Relaxed structures: ZrW2O8

Sheets with different numbers of (001) layers were taken from layered ZrW2O8, stacked as in the bulk. Indices refer to the conventional cell of the ordered crystal (C2/m). On the hexagonal axes of the simpler crystal in which Zr and W aren't told apart, (001) is of the type {0001}. Each sheet stands free in vacuum, and its atoms and in-plane lattice relaxed.

ZrW2O8 (P-3m1), relaxed in rVV10:
{"group": "P-3m1", "cell": {"a": 5.989, "c": 5.692}, "sites": [["O", "2d", "1/3", "2/3", 0.6137], ["O", "6i", 0.167, 0.334, 0.2072], ["W", "2d", "1/3", "2/3", 0.3071], ["Zr", "1a", 0, 0, 0]]}

A sheet of ZrW2O8 (P-3m1), 1 layer, relaxed in rVV10:
11
Lattice="5.9776 0 0 -2.9888 5.1768 0 0 0 20.0187" pbc="T T F"
O 0 3.451 6.494
W 0 3.451 8.215
O 0 1.725 8.814
O -1.495 4.314 8.814
O 1.495 4.314 8.814
Zr 0 0 10.009
O 1.494 0.863 11.204
O 4.484 0.863 11.204
O 2.989 3.452 11.204
W 2.989 1.726 11.803
O 2.989 1.726 13.525

A sheet of ZrW2O8 (P-3m1), 1 layer, relaxed in r2SCAN+D3(BJ):
11
Lattice="5.9156 0 0 -2.9578 5.123 0 0 0 20.0187" pbc="T T F"
O 0 3.415 6.535
W 0 3.415 8.233
O 0 1.711 8.826
O -1.476 4.267 8.826
O 1.476 4.267 8.826
Zr 0 0 10.009
O 1.482 0.856 11.193
O 4.434 0.856 11.193
O 2.958 3.412 11.193
W 2.958 1.708 11.786
O 2.958 1.708 13.484

A sheet of ZrW2O8 (P-3m1), 2 layers, relaxed in rVV10:
22
Lattice="5.9675 0 0 -2.9838 5.1744 0 0 0 26.3118" pbc="T T F"
O 0 3.429 6.711
W 0 3.465 8.432
O -1.497 4.344 8.999
O 1.497 4.344 8.999
O 0 1.747 9.053
Zr 0 0.005 10.207
O 1.501 0.843 11.42
O 4.466 0.843 11.42
O 2.984 3.422 11.362
W 2.984 1.719 11.997
O 0 3.404 12.568
O 2.984 1.753 13.743
W 0 3.437 14.315
O 0 1.735 14.95
O -1.483 4.314 14.892
O 1.483 4.314 14.892
Zr 2.984 5.152 16.105
O 1.487 0.813 17.313
O 4.481 0.813 17.313
O 2.984 3.41 17.259
W 2.984 1.692 17.88
O 2.984 1.728 19.601

A sheet of ZrW2O8 (P-3m1), 2 layers, relaxed in r2SCAN+D3(BJ):
22
Lattice="5.903 0 0 -2.9515 5.1156 0 0 0 26.3118" pbc="T T F"
O 0 3.398 6.726
W 0 3.416 8.423
O 0 1.715 9.023
O -1.478 4.277 8.995
O 1.478 4.277 8.995
Zr 0 0 10.186
O 2.951 3.386 11.348
O 1.488 0.844 11.377
O 4.415 0.844 11.377
W 2.951 1.7 11.962
O 0 3.382 12.628
O 2.951 1.716 13.684
W 0 3.398 14.35
O -1.464 4.254 14.935
O 1.464 4.254 14.935
O 0 1.712 14.964
Zr 2.951 5.098 16.126
O 1.473 0.821 17.317
O 4.43 0.821 17.317
O 2.951 3.383 17.289
W 2.951 1.682 17.889
O 2.951 1.701 19.586
